Relaxed structures: Al0.75Ga0.25Sb/In0.9375Al0.0625As on GaSb(110)

Each layer is strained to the substrate's lattice, and an alloy is one quasirandom cell.

A superlattice of the two layers (Al26As32Ga8In30Sb32), relaxed in r2SCAN:
128
Lattice="8.6394 0 0 0 12.218 0 0 0 34.5172" pbc="T T T"
Al 4.342 0.083 1.04
Al 8.617 0.083 1.033
Al 4.343 6.261 1.027
Al 8.615 6.261 1.032
Sb 6.479 10.708 1.022
Sb 2.16 4.743 1.108
Sb 6.478 4.695 1.147
Sb 2.16 10.798 1.159
Sb 4.323 1.617 3.241
Sb 8.638 1.625 3.226
Al 2.163 3.179 3.264
Al 6.478 3.168 3.313
Sb 4.323 7.73 3.261
Sb 8.637 7.735 3.265
Al 2.163 9.266 3.324
Al 6.476 9.277 3.273
Al 0.004 0.124 5.431
Ga 4.314 0.115 5.434
Ga 0.006 6.22 5.44
Ga 4.315 6.218 5.438
Sb 6.474 10.812 5.445
Sb 2.16 4.685 5.46
Sb 6.48 4.7 5.484
Sb 2.165 10.798 5.49
Sb 0 1.633 7.622
Sb 4.321 1.625 7.614
Al 2.162 3.169 7.646
Sb 0.008 7.742 7.611
Sb 4.316 7.737 7.612
Ga 2.166 9.269 7.649
Al 6.479 9.28 7.625
Al 6.478 3.169 7.655
Al 0.002 0.106 9.802
Al 4.32 0.104 9.801
Sb 2.162 4.68 9.837
Sb 6.478 4.683 9.84
Al 0.003 6.223 9.803
Al 4.318 6.222 9.804
Sb 2.161 10.779 9.829
Sb 6.481 10.781 9.83
Sb 0.002 1.627 11.988
Sb 4.319 1.622 11.993
Al 2.162 3.17 12.035
Al 6.479 3.169 12.033
Sb 0 7.738 11.992
Sb 4.321 7.735 11.991
Al 2.163 9.273 12.03
Al 6.478 9.276 12.035
Ga 4.319 0.105 14.161
Al 8.638 0.113 14.17
Sb 2.16 4.695 14.226
Sb 6.48 4.696 14.221
Ga 0.001 6.224 14.157
Ga 4.319 6.224 14.157
Sb 2.165 10.792 14.221
Sb 6.474 10.792 14.232
Sb -0.001 1.643 16.332
Sb 4.32 1.632 16.317
Sb 0.003 7.743 16.318
Sb 4.32 7.736 16.323
Al 2.163 3.173 16.431
Al 6.477 3.174 16.421
Ga 2.166 9.259 16.396
Al 6.477 9.283 16.446
As 2.161 4.465 18.511
As 6.478 4.479 18.49
In 0.005 6.002 18.531
In 4.315 6.002 18.538
As 2.16 10.585 18.467
As 6.48 10.593 18.523
In 0.005 12.118 18.541
In 4.315 12.119 18.535
In 6.479 2.928 20.636
In 2.159 9.046 20.617
As 4.323 1.401 20.703
As 8.635 1.401 20.707
In 2.16 2.933 20.681
As 0.001 7.528 20.674
As 4.319 7.531 20.677
In 6.48 9.044 20.681
As 2.159 4.52 22.808
As 6.479 4.479 22.776
In 4.34 6.029 22.84
In 8.618 6.029 22.839
As 2.159 10.576 22.769
In 4.341 12.065 22.84
In 8.618 12.065 22.843
As 6.479 10.487 22.916
In 2.16 2.947 24.926
In 6.479 2.94 24.915
In 2.159 9.047 24.916
Al 6.479 9.05 24.945
As 0 1.423 24.952
As 4.319 1.422 24.951
As 4.423 7.626 24.954
As 8.535 7.626 24.953
As 6.479 10.5 26.967
As 2.159 4.507 27.051
As 6.479 4.477 27.055
In 4.336 6.022 27.065
In 8.622 6.022 27.065
As 2.159 10.585 27.055
In 4.339 12.076 27.073
In 8.619 12.076 27.072
As 4.328 1.393 29.228
As 8.63 1.394 29.227
In 2.159 2.938 29.187
In 6.479 2.931 29.188
As 0 7.528 29.228
As 4.319 7.528 29.227
In 2.159 9.044 29.187
In 6.479 9.044 29.184
As 2.159 4.501 31.326
As 6.479 4.474 31.323
As 2.159 10.584 31.32
In 4.334 6.014 31.389
In 8.624 6.014 31.39
As 6.479 10.499 31.403
In 4.338 12.073 31.387
In 8.62 12.073 31.383
Al 6.479 9.053 33.412
As 0.001 1.428 33.507
As 4.318 1.429 33.513
In 2.159 2.958 33.455
In 6.479 2.951 33.463
As 4.42 7.634 33.502
As 8.539 7.632 33.504
In 2.159 9.068 33.464
